Relaxed structures from a DFT study of an adlayer of N(CH3)2 on W(110)

They can include metastable forms and reference structures, such as a clean host or a free molecule. Learned potentials proposed many of the starting structures, and made any amorphous part.

A slab (C8H24N4W64), relaxed in rev-vdW-DF2 with the first 32 atoms held:
100
Lattice="10.9878 0 0 -3.6626 10.3594 0 0 0 25" pbc="T T F"
W 0 0 6
W 2.747 0 6
W 5.494 0 6
W 8.241 0 6
W -0.916 2.59 6
W 1.831 2.59 6
W 4.578 2.59 6
W 7.325 2.59 6
W -1.831 5.18 6
W 0.916 5.18 6
W 3.663 5.18 6
W 6.41 5.18 6
W -2.747 7.769 6
W 0 7.769 6
W 2.747 7.769 6
W 5.494 7.769 6
W 0.916 1.295 8.243
W 3.663 1.295 8.243
W 6.41 1.295 8.243
W 9.156 1.295 8.243
W 0 3.885 8.243
W 2.747 3.885 8.243
W 5.494 3.885 8.243
W 8.241 3.885 8.243
W -0.916 6.475 8.243
W 1.831 6.475 8.243
W 4.578 6.475 8.243
W 7.325 6.475 8.243
W -1.831 9.064 8.243
W 0.916 9.064 8.243
W 3.663 9.064 8.243
W 6.41 9.064 8.243
W 0 0 10.489
W 5.494 0 10.482
W 8.23 0.007 10.489
W -0.916 2.59 10.482
W 1.82 2.597 10.489
W 4.578 2.59 10.489
W 7.336 2.583 10.489
W -1.831 5.18 10.489
W 0.927 5.173 10.489
W 3.663 5.18 10.482
W 6.399 5.186 10.489
W -2.747 7.77 10.482
W -0.011 7.776 10.489
W 2.747 7.77 10.489
W 5.505 7.763 10.489
W -0.905 10.353 10.489
W 0.895 1.278 12.615
W 3.683 1.313 12.615
W 5.473 3.868 12.615
W 8.261 3.903 12.615
W -0.936 6.457 12.615
W 1.852 6.493 12.615
W 3.642 9.047 12.615
W 6.43 9.083 12.615
W 6.43 1.334 12.727
W 9.136 1.257 12.727
W 2.726 3.847 12.727
W 0.021 3.924 12.727
W 7.304 6.437 12.726
W 4.599 6.514 12.727
W 0.895 9.026 12.727
W -1.81 9.103 12.726
N 7.783 1.298 14.496
N 1.374 3.887 14.496
N 5.953 6.48 14.496
N -0.458 9.065 14.496
H 3.399 0.824 14.841
H 1.181 1.769 14.843
H 7.976 3.418 14.838
H 5.759 4.363 14.846
H 1.567 6.007 14.838
H -0.651 6.945 14.84
H 6.145 8.601 14.835
H 3.927 9.539 14.843
C 7.705 0.136 15.396
C 7.861 2.463 15.393
C 1.298 2.725 15.396
C 1.453 5.051 15.393
C 5.877 5.319 15.398
C 6.031 7.646 15.391
C -0.536 7.901 15.394
C -0.381 10.228 15.395
H 8.621 0.04 16.011
H 2.215 2.629 16.01
H 6.944 2.56 16.007
H 0.537 5.149 16.009
H 6.795 5.224 16.01
H 5.115 7.744 16.007
H 0.381 7.804 16.009
H -1.298 10.325 16.008
H 6.83 0.225 16.068
H 8.736 2.375 16.065
H 0.423 2.814 16.069
H 2.33 4.964 16.064
H 5.003 5.41 16.072
H 6.908 7.56 16.062
H -1.412 7.989 16.066
H 0.494 10.139 16.068

A slab (C8H24N4W64), relaxed in rev-vdW-DF2 with the first 32 atoms held:
100
Lattice="10.9878 0 0 -3.6626 10.3594 0 0 0 25" pbc="T T F"
W 0 0 6
W 2.747 0 6
W 5.494 0 6
W 8.241 0 6
W -0.916 2.59 6
W 1.831 2.59 6
W 4.578 2.59 6
W 7.325 2.59 6
W -1.831 5.18 6
W 0.916 5.18 6
W 3.663 5.18 6
W 6.41 5.18 6
W -2.747 7.769 6
W 0 7.769 6
W 2.747 7.769 6
W 5.494 7.769 6
W 0.916 1.295 8.243
W 3.663 1.295 8.243
W 6.41 1.295 8.243
W 9.156 1.295 8.243
W 0 3.885 8.243
W 2.747 3.885 8.243
W 5.494 3.885 8.243
W 8.241 3.885 8.243
W -0.916 6.475 8.243
W 1.831 6.475 8.243
W 4.578 6.475 8.243
W 7.325 6.475 8.243
W -1.831 9.064 8.243
W 0.916 9.064 8.243
W 3.663 9.064 8.243
W 6.41 9.064 8.243
W 0.003 0.001 10.503
W 2.744 -0.001 10.503
W 8.235 0.001 10.475
W 1.837 2.589 10.475
W 4.572 2.591 10.475
W 7.328 2.591 10.503
W 10.069 2.589 10.503
W -1.826 5.178 10.475
W 0.91 5.181 10.475
W 3.666 5.18 10.503
W 6.406 5.179 10.503
W 0.003 7.77 10.503
W 2.744 7.769 10.503
W 5.5 7.768 10.475
W 8.235 7.771 10.475
W 1.837 10.358 10.475
W 3.645 1.322 12.614
W 6.426 1.267 12.614
W -0.017 3.912 12.614
W 2.764 3.857 12.614
W -0.899 6.447 12.614
W 7.308 6.502 12.614
W 6.427 9.037 12.614
W 3.646 9.092 12.614
W 0.894 1.27 12.734
W 9.178 1.32 12.734
W 5.515 3.909 12.734
W 8.219 3.86 12.734
W 1.853 6.499 12.734
W 4.557 6.45 12.734
W 0.894 9.04 12.734
W -1.81 9.088 12.734
N -0.458 1.296 14.508
N 6.867 3.883 14.508
N 3.204 6.475 14.508
N -0.458 9.062 14.508
H 3.283 0.833 14.849
H 6.788 1.753 14.848
H -0.374 3.427 14.849
H 3.127 4.346 14.848
H 6.948 6.013 14.85
H -0.538 6.933 14.848
H 3.287 8.605 14.85
H 6.786 9.527 14.85
C 10.434 0.13 15.405
C -0.362 2.464 15.404
C 6.769 2.715 15.404
C 6.961 5.05 15.405
C 3.109 5.308 15.405
C 3.3 7.642 15.405
C -0.556 7.895 15.404
C -0.363 10.229 15.405
H 9.501 0.17 15.998
H 0.572 2.422 15.997
H 5.833 2.754 15.993
H 7.894 5.009 15.999
H 2.174 5.346 15.996
H 4.234 7.601 15.997
H -1.492 7.934 15.993
H 0.571 10.19 15.997
H 0.306 0.087 16.103
H 9.766 2.51 16.101
H 7.627 2.672 16.104
H 6.101 5.093 16.101
H 3.968 5.266 16.103
H 2.44 7.686 16.102
H 0.302 7.852 16.104
H -1.223 10.272 16.103

A slab (C10H30N5W64), relaxed in rev-vdW-DF2 with the first 32 atoms held:
109
Lattice="10.9878 0 0 -3.6626 10.3594 0 0 0 25" pbc="T T F"
W 0 0 6
W 2.747 0 6
W 5.494 0 6
W 8.241 0 6
W -0.916 2.59 6
W 1.831 2.59 6
W 4.578 2.59 6
W 7.325 2.59 6
W -1.831 5.18 6
W 0.916 5.18 6
W 3.663 5.18 6
W 6.41 5.18 6
W -2.747 7.769 6
W 0 7.769 6
W 2.747 7.769 6
W 5.494 7.769 6
W 0.916 1.295 8.243
W 3.663 1.295 8.243
W 6.41 1.295 8.243
W 9.156 1.295 8.243
W 0 3.885 8.243
W 2.747 3.885 8.243
W 5.494 3.885 8.243
W 8.241 3.885 8.243
W -0.916 6.475 8.243
W 1.831 6.475 8.243
W 4.578 6.475 8.243
W 7.325 6.475 8.243
W -1.831 9.064 8.243
W 0.916 9.064 8.243
W 3.663 9.064 8.243
W 6.41 9.064 8.243
W 2.731 0 10.477
W 8.225 0.012 10.469
W -0.897 2.584 10.484
W 1.806 2.603 10.5
W 4.593 2.58 10.481
W 7.295 2.608 10.49
W -1.803 5.166 10.5
W 0.899 5.191 10.494
W 3.699 5.165 10.519
W 6.375 5.195 10.512
W -2.732 7.76 10.482
W -0.005 7.773 10.472
W 2.775 7.757 10.495
W 5.477 7.774 10.501
W -3.653 10.353 10.474
W 1.843 10.35 10.47
W 3.631 1.298 12.592
W 9.13 1.312 12.579
W 2.753 3.887 12.597
W 8.226 3.888 12.589
W 1.844 6.45 12.591
W 7.355 6.476 12.611
W -1.818 9.05 12.647
W 0.905 9.048 12.599
W 6.451 9.07 12.593
W 0.938 1.299 12.723
W 6.429 1.291 12.711
W -0.939 6.455 12.742
W 3.641 9.091 12.699
W -0.003 3.868 12.904
W 5.494 3.884 12.933
W 4.56 6.514 12.926
N 5.827 2.217 14.567
N 0.359 2.311 14.55
N 5.145 5.264 14.627
N -0.404 5.368 14.552
N 4.174 8.203 14.578
H 3.763 1.515 14.685
H 9.326 1.52 14.704
H 6.294 8.65 14.749
H 1.624 6.045 14.759
H 7.061 6.226 14.875
H 8.669 4.618 15.028
H 2.281 2.985 15.106
H 3.199 4.574 15.073
H 2.119 8.016 15.097
H 7.734 2.889 15.19
C 4.715 1.563 15.27
C 10.243 1.717 15.309
C 5.323 8.77 15.295
C 0.693 5.918 15.354
C -1.474 5.112 15.525
C 6.279 5.696 15.457
H 5.15 9.835 15.513
H 4.979 0.532 15.564
C 6.876 2.343 15.593
C 1.408 2.511 15.563
C 4.102 4.905 15.598
C 3.074 8.274 15.563
H 10.56 0.756 15.754
H 0.407 6.894 15.785
H 7.227 1.344 15.924
H 2.985 9.308 15.95
H 1.726 1.541 15.994
H 6.763 4.847 15.96
H -1.841 6.058 15.97
H 9.897 2.385 16.122
H 4.419 2.122 16.18
H 0.979 5.236 16.179
H 3.83 5.77 16.228
H 5.937 6.394 16.239
H 4.453 4.103 16.27
H -1.107 4.468 16.348
H 5.498 8.257 16.261
H 1.037 3.144 16.391
H 3.259 7.616 16.434
H 6.489 2.866 16.489

A slab (C10H30N5W64), relaxed in rev-vdW-DF2 with the first 32 atoms held:
109
Lattice="10.9878 0 0 -3.6626 10.3594 0 0 0 25" pbc="T T F"
W 0 0 6
W 2.747 0 6
W 5.494 0 6
W 8.241 0 6
W -0.916 2.59 6
W 1.831 2.59 6
W 4.578 2.59 6
W 7.325 2.59 6
W -1.831 5.18 6
W 0.916 5.18 6
W 3.663 5.18 6
W 6.41 5.18 6
W -2.747 7.769 6
W 0 7.769 6
W 2.747 7.769 6
W 5.494 7.769 6
W 0.916 1.295 8.243
W 3.663 1.295 8.243
W 6.41 1.295 8.243
W 9.156 1.295 8.243
W 0 3.885 8.243
W 2.747 3.885 8.243
W 5.494 3.885 8.243
W 8.241 3.885 8.243
W -0.916 6.475 8.243
W 1.831 6.475 8.243
W 4.578 6.475 8.243
W 7.325 6.475 8.243
W -1.831 9.064 8.243
W 0.916 9.064 8.243
W 3.663 9.064 8.243
W 6.41 9.064 8.243
W 2.719 0.024 10.489
W 5.477 0.01 10.466
W 8.229 0.014 10.485
W 10.963 0.031 10.527
W -0.89 2.56 10.526
W 1.844 2.576 10.485
W 4.595 2.579 10.465
W 7.353 2.566 10.49
W 0.899 5.19 10.492
W 3.652 5.196 10.476
W 6.408 5.191 10.486
W 9.138 5.195 10.49
W -2.728 7.755 10.491
W 0.002 7.758 10.486
W 2.758 7.754 10.476
W 5.511 7.76 10.492
W 0 3.891 12.594
W 2.74 3.912 12.584
W 5.514 3.857 12.572
W 8.266 3.9 12.61
W -1.856 9.048 12.61
W 3.671 9.037 12.584
W 0.895 9.091 12.572
W 6.409 9.059 12.595
W 3.674 1.273 12.704
W 6.398 1.316 12.705
W 1.845 6.454 12.722
W 4.566 6.495 12.723
W 7.322 6.432 12.771
W -0.912 6.516 12.771
W 0.933 1.335 12.942
W 9.139 1.256 12.943
N 5.855 6.336 14.49
N 0.555 6.613 14.489
N 7.471 1.099 14.567
N 2.6 1.488 14.565
N -0.459 1.297 14.653
H 2.682 3.661 14.741
H 5.747 4.186 14.709
H 0.664 8.763 14.708
H 3.739 9.286 14.742
H 0.665 4.554 14.936
H 5.752 8.395 14.937
H -0.968 3.332 15.024
H 7.377 9.623 15.034
H 7.621 3.134 15.167
H -1.221 9.811 15.162
C 2.884 2.722 15.311
C 5.765 5.124 15.307
C 0.64 7.826 15.306
C 3.525 10.223 15.311
C 2.823 0.408 15.546
C 7.242 2.177 15.549
C 0.595 5.512 15.463
C 5.816 7.437 15.464
C 10.661 0.147 15.567
C -0.596 2.449 15.563
H 3.942 2.75 15.626
H 2.464 10.188 15.616
H 3.902 0.298 15.768
H 6.162 2.283 15.767
H 4.839 5.135 15.915
H 1.562 7.814 15.92
H 0.366 2.68 16.046
H 6.641 5.025 15.978
H -0.24 7.925 15.972
H 6.031 10.274 16.039
H -0.312 5.516 16.099
H 1.488 5.595 16.116
H 4.92 7.356 16.113
H 6.721 7.429 16.103
H 2.256 2.807 16.22
H 4.145 10.141 16.225
H 0.381 0.378 16.38
H 9.675 2.221 16.368
H 2.316 0.638 16.501
H 7.747 1.948 16.505

A slab (C10H30N5W64), relaxed in rev-vdW-DF2 with the first 32 atoms held:
109
Lattice="10.9878 0 0 -3.6626 10.3594 0 0 0 25" pbc="T T F"
W 0 0 6
W 2.747 0 6
W 5.494 0 6
W 8.241 0 6
W -0.916 2.59 6
W 1.831 2.59 6
W 4.578 2.59 6
W 7.325 2.59 6
W -1.831 5.18 6
W 0.916 5.18 6
W 3.663 5.18 6
W 6.41 5.18 6
W -2.747 7.769 6
W 0 7.769 6
W 2.747 7.769 6
W 5.494 7.769 6
W 0.916 1.295 8.243
W 3.663 1.295 8.243
W 6.41 1.295 8.243
W 9.156 1.295 8.243
W 0 3.885 8.243
W 2.747 3.885 8.243
W 5.494 3.885 8.243
W 8.241 3.885 8.243
W -0.916 6.475 8.243
W 1.831 6.475 8.243
W 4.578 6.475 8.243
W 7.325 6.475 8.243
W -1.831 9.064 8.243
W 0.916 9.064 8.243
W 3.663 9.064 8.243
W 6.41 9.064 8.243
W 2.721 0.019 10.491
W 5.476 0.014 10.469
W 8.226 0.022 10.511
W 10.963 0.028 10.517
W -0.894 2.554 10.524
W 1.846 2.577 10.479
W 4.598 2.581 10.479
W 7.326 2.58 10.508
W 0.91 5.184 10.482
W 3.667 5.188 10.496
W 6.398 5.186 10.49
W 9.152 5.173 10.468
W -2.728 7.762 10.47
W 0.011 7.755 10.479
W 2.766 7.763 10.481
W 5.493 7.773 10.473
W -0.001 3.854 12.6
W 2.715 3.871 12.579
W 8.282 3.903 12.604
W 7.399 6.48 12.602
W -1.819 9.036 12.596
W 3.659 9.025 12.609
W 6.389 9.041 12.602
W 0.918 9.083 12.583
W 3.667 1.254 12.704
W 6.379 1.367 12.714
W 5.512 3.968 12.732
W 1.825 6.424 12.725
W -0.872 6.512 12.736
W 4.555 6.48 12.72
W 0.901 1.267 12.92
W 9.11 1.269 12.934
N 2.514 1.345 14.541
N 5.215 5.452 14.535
N 0.502 6.49 14.503
N 10.477 0.903 14.615
N 7.466 1.356 14.581
H 7.358 5.893 14.634
H 7.131 9.099 14.586
H 2.445 3.463 14.758
H 0.773 8.598 14.815
H 7.719 3.451 14.942
H 0.399 4.39 14.853
H -1.256 9.633 15.02
H 3.716 9.602 14.959
H 3.201 5.194 15.144
C 6.411 5.929 15.242
C 2.744 2.558 15.328
C 6.794 9.936 15.261
C 7.278 2.556 15.423
H -0.81 2.869 15.352
C 0.37 5.343 15.413
C 0.621 7.659 15.384
C 2.68 0.234 15.488
C 7.169 0.211 15.461
H 3.806 2.647 15.614
H 6.204 2.761 15.594
C 4.176 5.423 15.584
H 6.264 6.95 15.638
C -0.597 1.864 15.73
H 5.812 9.699 15.689
H 3.731 0.158 15.83
H 6.102 0.212 15.753
H -0.584 5.392 15.973
H -0.288 7.797 16.002
H 1.203 5.306 16.145
H 6.661 5.262 16.093
H 4.098 6.416 16.068
H 1.497 7.55 16.055
H -3.447 9.877 16.073
H 0.341 1.876 16.311
H 2.131 2.591 16.251
H 7.773 0.243 16.389
H 2.049 0.387 16.385
H 9.587 1.573 16.427
H 7.766 2.438 16.409
H 4.427 4.683 16.372

A slab (C10H30N5W64), relaxed in rev-vdW-DF2 with the first 32 atoms held:
109
Lattice="10.9878 0 0 -3.6626 10.3594 0 0 0 25" pbc="T T F"
W 0 0 6
W 2.747 0 6
W 5.494 0 6
W 8.241 0 6
W -0.916 2.59 6
W 1.831 2.59 6
W 4.578 2.59 6
W 7.325 2.59 6
W -1.831 5.18 6
W 0.916 5.18 6
W 3.663 5.18 6
W 6.41 5.18 6
W -2.747 7.769 6
W 0 7.769 6
W 2.747 7.769 6
W 5.494 7.769 6
W 0.916 1.295 8.243
W 3.663 1.295 8.243
W 6.41 1.295 8.243
W 9.156 1.295 8.243
W 0 3.885 8.243
W 2.747 3.885 8.243
W 5.494 3.885 8.243
W 8.241 3.885 8.243
W -0.916 6.475 8.243
W 1.831 6.475 8.243
W 4.578 6.475 8.243
W 7.325 6.475 8.243
W -1.831 9.064 8.243
W 0.916 9.064 8.243
W 3.663 9.064 8.243
W 6.41 9.064 8.243
W 5.466 0.013 10.499
W 10.955 0.017 10.501
W 1.859 2.577 10.499
W 4.561 2.6 10.488
W 7.357 2.572 10.501
W 10.055 2.604 10.481
W 0.931 5.177 10.479
W 3.655 5.187 10.478
W 6.426 5.172 10.479
W 9.127 5.201 10.495
W 5.523 7.748 10.495
W 0.007 7.762 10.478
W 2.731 7.772 10.479
W 8.224 7.777 10.479
W -0.898 10.349 10.488
W 4.596 10.345 10.481
W 0.915 1.3 12.588
W 6.41 1.29 12.588
W 0.031 3.889 12.597
W 5.511 3.869 12.588
W -0.899 6.495 12.606
W 4.562 6.454 12.606
W -1.849 9.08 12.588
W 3.632 9.059 12.597
W 2.723 3.88 12.737
W 8.228 3.867 12.721
W 1.831 6.475 12.652
W 0.939 9.068 12.738
W 6.422 9.081 12.721
W 3.663 1.294 12.905
W 9.157 1.295 12.904
W 7.325 6.474 12.897
N 3.287 2.825 14.55
N 8.817 2.844 14.552
N 0.373 10.122 14.55
N 5.831 10.103 14.552
H -0.132 3.603 14.713
H 5.287 3.66 14.732
H -1.627 9.287 14.73
H 3.789 9.359 14.71
N 7.326 6.472 14.922
H 0.435 0.416 15.103
H 5.939 0.514 15.082
H 1.381 2.077 15.076
H 6.889 2.17 15.097
H 5.239 6.205 15.194
H -1.575 6.737 15.193
C -1.04 3.38 15.321
C 4.38 3.415 15.331
C -0.72 9.53 15.33
C 4.699 9.565 15.318
C 2.234 2.578 15.547
C 5.087 0.009 15.55
C 7.771 2.623 15.563
C 6.877 10.32 15.565
H -1.318 4.319 15.826
H 4.04 4.353 15.806
C 6.172 6.242 15.777
C 8.479 6.703 15.777
H -0.381 8.591 15.803
H 4.972 8.62 15.812
H 1.877 3.53 15.987
H 7.463 3.58 16.027
H 1.783 9.416 15.988
H 7.184 9.363 16.027
H -0.691 2.661 16.086
H 4.739 2.726 16.12
H -1.08 10.218 16.119
H 4.357 10.278 16.091
H 6.271 5.294 16.343
H -2.606 7.654 16.339
H 4.7 0.638 16.375
H 10.169 0.616 16.377
H 2.618 1.946 16.371
H 8.14 1.966 16.373
H 8.569 5.898 16.533
H 6.081 7.051 16.53

A slab (C12H36N6W64), relaxed in rev-vdW-DF2 with the first 32 atoms held:
118
Lattice="10.9878 0 0 -3.6626 10.3594 0 0 0 25" pbc="T T F"
W 0 0 6
W 2.747 0 6
W 5.494 0 6
W 8.241 0 6
W -0.916 2.59 6
W 1.831 2.59 6
W 4.578 2.59 6
W 7.325 2.59 6
W -1.831 5.18 6
W 0.916 5.18 6
W 3.663 5.18 6
W 6.41 5.18 6
W -2.747 7.769 6
W 0 7.769 6
W 2.747 7.769 6
W 5.494 7.769 6
W 0.916 1.295 8.243
W 3.663 1.295 8.243
W 6.41 1.295 8.243
W 9.156 1.295 8.243
W 0 3.885 8.243
W 2.747 3.885 8.243
W 5.494 3.885 8.243
W 8.241 3.885 8.243
W -0.916 6.475 8.243
W 1.831 6.475 8.243
W 4.578 6.475 8.243
W 7.325 6.475 8.243
W -1.831 9.064 8.243
W 0.916 9.064 8.243
W 3.663 9.064 8.243
W 6.41 9.064 8.243
W 2.731 0.009 10.465
W 8.224 0.009 10.465
W -0.897 2.587 10.483
W 1.805 2.609 10.492
W 4.597 2.587 10.483
W 7.299 2.609 10.492
W -1.796 5.165 10.517
W 0.88 5.194 10.517
W 3.698 5.165 10.517
W 6.374 5.194 10.516
W -2.721 7.75 10.492
W -0.019 7.773 10.482
W 2.773 7.75 10.492
W 5.475 7.773 10.482
W -3.646 10.35 10.465
W 1.848 10.35 10.465
W 3.637 1.307 12.566
W 9.131 1.307 12.566
W 2.735 3.897 12.594
W 8.229 3.897 12.594
W 1.842 6.462 12.594
W 7.336 6.462 12.594
W 0.94 9.052 12.566
W 6.434 9.052 12.566
W 0.945 1.284 12.703
W 6.439 1.284 12.703
W -1.861 9.074 12.703
W 3.633 9.074 12.703
W 0 3.86 12.933
W 5.493 3.86 12.933
W -0.916 6.498 12.932
W 4.578 6.498 12.932
N 0.369 2.208 14.568
N 5.863 2.208 14.568
N -0.462 5.177 14.631
N 5.032 5.177 14.631
N -1.286 8.148 14.567
N 4.208 8.148 14.567
H 3.822 1.456 14.681
H 9.316 1.456 14.68
H 0.754 8.901 14.68
H 6.248 8.901 14.68
H 3.058 4.486 14.946
H 8.552 4.486 14.946
H 1.508 5.872 14.957
H 7.002 5.872 14.957
H 2.297 2.808 15.199
H 7.791 2.808 15.199
H 2.28 7.545 15.195
H 7.774 7.545 15.196
C 4.764 1.546 15.273
C 10.258 1.546 15.273
C -0.187 8.808 15.274
C 5.306 8.808 15.274
C -1.558 4.798 15.529
C 3.936 4.799 15.529
C 0.629 5.553 15.535
C 6.123 5.553 15.535
H 5.071 0.533 15.584
H 10.565 0.533 15.584
C 1.43 2.275 15.587
C 6.924 2.275 15.587
C -2.347 8.078 15.586
C 3.147 8.078 15.585
H -0.494 9.82 15.589
H 5 9.82 15.588
H 1.75 1.254 15.879
H 7.244 1.254 15.879
H -2.669 9.097 15.88
H 2.825 9.097 15.879
H 4.455 2.1 16.182
H 9.949 2.1 16.182
H -1.248 3.978 16.197
H 4.246 3.978 16.197
H 0.941 4.706 16.168
H 6.435 4.706 16.168
H -1.871 5.642 16.166
H 3.624 5.642 16.166
H 0.315 6.369 16.208
H 5.809 6.369 16.208
H 0.123 8.251 16.18
H 5.617 8.251 16.18
H 1.065 2.774 16.507
H 6.559 2.773 16.507
H -1.982 7.577 16.504
H 3.512 7.577 16.504

A slab (C12H36N6W64), relaxed in rev-vdW-DF2 with the first 32 atoms held:
118
Lattice="10.9878 0 0 -3.6626 10.3594 0 0 0 25" pbc="T T F"
W 0 0 6
W 2.747 0 6
W 5.494 0 6
W 8.241 0 6
W -0.916 2.59 6
W 1.831 2.59 6
W 4.578 2.59 6
W 7.325 2.59 6
W -1.831 5.18 6
W 0.916 5.18 6
W 3.663 5.18 6
W 6.41 5.18 6
W -2.747 7.769 6
W 0 7.769 6
W 2.747 7.769 6
W 5.494 7.769 6
W 0.916 1.295 8.243
W 3.663 1.295 8.243
W 6.41 1.295 8.243
W 9.156 1.295 8.243
W 0 3.885 8.243
W 2.747 3.885 8.243
W 5.494 3.885 8.243
W 8.241 3.885 8.243
W -0.916 6.475 8.243
W 1.831 6.475 8.243
W 4.578 6.475 8.243
W 7.325 6.475 8.243
W -1.831 9.064 8.243
W 0.916 9.064 8.243
W 3.663 9.064 8.243
W 6.41 9.064 8.243
W 5.464 0.015 10.501
W 10.958 0.015 10.501
W 1.86 2.574 10.501
W 4.559 2.602 10.479
W 7.354 2.574 10.501
W 10.053 2.602 10.479
W 0.929 5.176 10.478
W 3.628 5.202 10.493
W 6.422 5.176 10.478
W 9.122 5.202 10.493
W 0.034 7.747 10.493
W 5.528 7.747 10.493
W 2.733 7.774 10.477
W 8.227 7.774 10.477
W -0.897 10.347 10.479
W 4.597 10.347 10.479
W 0.915 1.294 12.583
W 6.409 1.294 12.583
W 0.008 3.873 12.58
W 5.502 3.873 12.58
W -0.917 6.474 12.589
W 4.577 6.474 12.589
W -1.841 9.076 12.58
W 3.653 9.076 12.58
W 2.715 3.867 12.718
W 8.209 3.868 12.718
W 0.946 9.081 12.718
W 6.44 9.081 12.718
W 3.662 1.294 12.897
W 9.156 1.294 12.897
W 1.83 6.474 12.908
W 7.324 6.474 12.908
N 3.276 2.807 14.542
N 8.77 2.807 14.542
N 0.382 10.141 14.541
N 5.876 10.141 14.541
H -0.204 3.584 14.73
H 5.29 3.584 14.73
H -1.632 9.365 14.728
H 3.862 9.365 14.728
N 1.822 6.476 14.938
N 7.316 6.476 14.938
H 0.479 0.471 15.061
H 5.973 0.471 15.061
H 1.347 2.119 15.059
H 6.84 2.119 15.06
H -0.141 5.785 15.176
H 5.353 5.785 15.175
H -1.714 7.172 15.193
H 3.78 7.173 15.193
C -1.11 3.348 15.331
C 4.384 3.349 15.332
C -0.726 9.598 15.33
C 4.768 9.599 15.33
C 5.101 0.012 15.537
C 10.595 0.012 15.537
C 2.219 2.576 15.537
C 7.713 2.576 15.537
H -1.423 4.274 15.841
H 4.071 4.274 15.841
C 0.715 6.085 15.786
C 6.209 6.086 15.786
C 2.922 6.863 15.796
C 8.416 6.862 15.796
H -0.414 8.672 15.838
H 5.08 8.673 15.839
H 1.899 3.528 15.998
H 7.393 3.529 15.997
H 1.76 9.419 15.996
H 7.254 9.419 15.996
H -0.763 2.634 16.102
H 4.731 2.635 16.102
H -1.073 10.311 16.101
H 4.42 10.312 16.101
H 4.737 0.665 16.353
H 10.231 0.665 16.354
H 2.582 1.921 16.352
H 8.076 1.922 16.352
H 3.226 6.019 16.449
H 8.72 6.018 16.449
H 0.412 6.924 16.446
H 5.906 6.924 16.446
H 0.991 5.245 16.457
H 6.484 5.246 16.458
H 2.639 7.694 16.474
H 8.133 7.694 16.474

A slab (C12H36N6W64), relaxed in rev-vdW-DF2 with the first 32 atoms held:
118
Lattice="10.9878 0 0 -3.6626 10.3594 0 0 0 25" pbc="T T F"
W 0 0 6
W 2.747 0 6
W 5.494 0 6
W 8.241 0 6
W -0.916 2.59 6
W 1.831 2.59 6
W 4.578 2.59 6
W 7.325 2.59 6
W -1.831 5.18 6
W 0.916 5.18 6
W 3.663 5.18 6
W 6.41 5.18 6
W -2.747 7.769 6
W 0 7.769 6
W 2.747 7.769 6
W 5.494 7.769 6
W 0.916 1.295 8.243
W 3.663 1.295 8.243
W 6.41 1.295 8.243
W 9.156 1.295 8.243
W 0 3.885 8.243
W 2.747 3.885 8.243
W 5.494 3.885 8.243
W 8.241 3.885 8.243
W -0.916 6.475 8.243
W 1.831 6.475 8.243
W 4.578 6.475 8.243
W 7.325 6.475 8.243
W -1.831 9.064 8.243
W 0.916 9.064 8.243
W 3.663 9.064 8.243
W 6.41 9.064 8.243
W 2.731 0 10.481
W 8.228 0.013 10.461
W -0.895 2.58 10.476
W 1.806 2.606 10.498
W 4.593 2.582 10.482
W 7.296 2.608 10.49
W -1.802 5.163 10.506
W 0.898 5.192 10.489
W 3.699 5.168 10.518
W 6.371 5.194 10.508
W -2.734 7.758 10.479
W -0.034 7.785 10.487
W 2.768 7.757 10.487
W 5.471 7.777 10.498
W -3.63 10.335 10.487
W 1.845 10.351 10.467
W 3.653 1.315 12.581
W 9.141 1.302 12.568
W 2.753 3.893 12.593
W 8.227 3.882 12.583
W 1.84 6.457 12.58
W 7.335 6.464 12.595
W 0.927 9.072 12.58
W 6.447 9.051 12.581
W 0.953 1.301 12.697
W 6.441 1.296 12.71
W -0.935 6.437 12.74
W 3.632 9.093 12.69
W -0.007 3.858 12.896
W 5.496 3.892 12.932
W 4.55 6.524 12.925
W -1.821 9.047 12.902
N 0.368 2.281 14.542
N 5.904 2.309 14.553
N -0.417 5.308 14.55
N 5.135 5.279 14.622
N 4.077 8.224 14.593
H 3.886 1.535 14.724
H 9.336 1.487 14.683
H 1.612 5.926 14.788
H 7.112 6.09 14.804
H 6.115 8.881 14.772
N -1.574 8.898 14.92
H 8.625 4.616 14.977
H 0.423 9.58 14.956
H 7.849 2.929 15.112
H 2.286 2.959 15.117
H 3.214 4.55 15.117
H 2.038 7.875 15.053
C 10.262 1.65 15.283
C 4.808 1.72 15.32
C 5.159 8.863 15.339
C 6.27 5.73 15.428
C 0.691 5.779 15.384
H 7.633 7.917 15.42
C 6.981 2.432 15.549
C -1.487 5.007 15.508
C 2.944 8.25 15.534
C 1.418 2.459 15.557
C 4.093 4.974 15.613
C -0.401 9.337 15.645
H 4.889 9.905 15.588
H 10.58 0.668 15.675
H 5.132 0.76 15.754
H 7.298 1.43 15.902
H 0.425 6.723 15.887
C -2.555 8.473 15.903
H 2.747 9.291 15.857
H 1.748 1.479 15.951
H 9.924 2.271 16.137
H 6.676 4.921 16.057
H -1.801 5.912 16.056
H 5.968 6.551 16.098
H 4.477 2.372 16.151
H 0.957 5.043 16.166
H 3.781 5.884 16.151
H -1.147 4.265 16.255
H 5.38 8.337 16.291
H -0.05 8.556 16.348
H -0.612 10.239 16.255
H 6.636 2.994 16.439
H 1.044 3.05 16.415
H 4.47 4.261 16.368
H 3.157 7.661 16.45
H -2.993 9.345 16.435
H -2.089 7.837 16.682
